Relaxed surfaces of Hf3Ru2Pb2 (I4/mmm)

Miller indices refer to the conventional cell with roughly a = 3.3 Å, c = 26.0 Å. A slab's termination, or an adsorbate's site, needn't be the most stable one. Unless it was free, the lattice is the bulk crystal's, which may come from another functional.

A (001) slab with H added as an adsorbate (1 H, 12 Hf, 8 Pb and 8 Ru atoms), relaxed in r2SCAN with the first 16 atoms held:
29
Lattice="6.4513 0 0 0 6.4513 0 0 0 26.2167" pbc="T T F"
Pb 0 0 6.12
Pb 3.226 0 6.12
Pb 0 3.226 6.12
Pb 3.226 3.226 6.12
Hf 1.613 1.613 8.618
Hf 4.839 1.613 8.618
Hf 1.613 4.839 8.618
Hf 4.839 4.839 8.618
Ru 0 0 10.217
Ru 3.226 0 10.217
Ru 0 3.226 10.217
Ru 3.226 3.226 10.217
Hf 1.613 1.613 11.858
Hf 4.839 1.613 11.858
Hf 1.613 4.839 11.858
Hf 4.839 4.839 11.858
Ru 0 0 13.496
Ru 3.226 0 13.502
Ru 0 3.226 13.502
Ru 3.226 3.226 13.489
Hf 1.623 1.623 15.11
Hf 4.828 1.623 15.11
Hf 1.623 4.828 15.11
Hf 4.828 4.828 15.11
Pb 0 0 17.258
Pb 3.226 0 17.419
Pb 0 3.226 17.419
Pb 3.226 3.226 17.848
H 6.45 6.45 19.043

A (001) slab with H added as an adsorbate (1 H, 12 Hf, 8 Pb and 8 Ru atoms), relaxed in r2SCAN with the first 16 atoms held:
29
Lattice="6.4513 0 0 0 6.4513 0 0 0 26.2167" pbc="T T F"
Pb 0 0 6.12
Pb 3.226 0 6.12
Pb 0 3.226 6.12
Pb 3.226 3.226 6.12
Hf 1.613 1.613 8.618
Hf 4.839 1.613 8.618
Hf 1.613 4.839 8.618
Hf 4.839 4.839 8.618
Ru 0 0 10.217
Ru 3.226 0 10.217
Ru 0 3.226 10.217
Ru 3.226 3.226 10.217
Hf 1.613 1.613 11.858
Hf 4.839 1.613 11.858
Hf 1.613 4.839 11.858
Hf 4.839 4.839 11.858
Ru 3.23 3.23 13.501
Ru 6.447 3.23 13.502
Ru 3.23 6.447 13.501
Ru 6.447 6.447 13.502
Hf 1.613 1.613 15.091
Hf 4.839 1.613 15.107
Hf 1.613 4.839 15.107
Hf 4.838 4.839 15.112
H 1.616 1.613 17.043
Pb 3.244 3.244 17.595
Pb 6.434 3.243 17.592
Pb 3.244 6.433 17.595
Pb 6.434 6.434 17.592

A (001) slab (12 Hf, 8 Pb and 8 Ru atoms), relaxed in r2SCAN with the first 16 atoms held:
28
Lattice="6.4513 0 0 0 6.4513 0 0 0 26.2167" pbc="T T F"
Pb 0 0 6.12
Pb 3.226 0 6.12
Pb 0 3.226 6.12
Pb 3.226 3.226 6.12
Hf 1.613 1.613 8.618
Hf 4.839 1.613 8.618
Hf 1.613 4.839 8.618
Hf 4.839 4.839 8.618
Ru 0 0 10.217
Ru 3.226 0 10.217
Ru 0 3.226 10.217
Ru 3.226 3.226 10.217
Hf 1.613 1.613 11.858
Hf 4.839 1.613 11.858
Hf 1.613 4.839 11.858
Hf 4.839 4.839 11.858
Ru 0 0 13.514
Ru 3.226 0 13.508
Ru 0 3.226 13.508
Ru 3.226 3.226 13.488
Hf 1.628 1.628 15.108
Hf 4.824 1.628 15.108
Hf 1.628 4.824 15.108
Hf 4.824 4.824 15.108
Pb 0 0 17.195
Pb 3.226 3.226 17.377
Pb 3.226 0 17.872
Pb 0 3.226 17.872
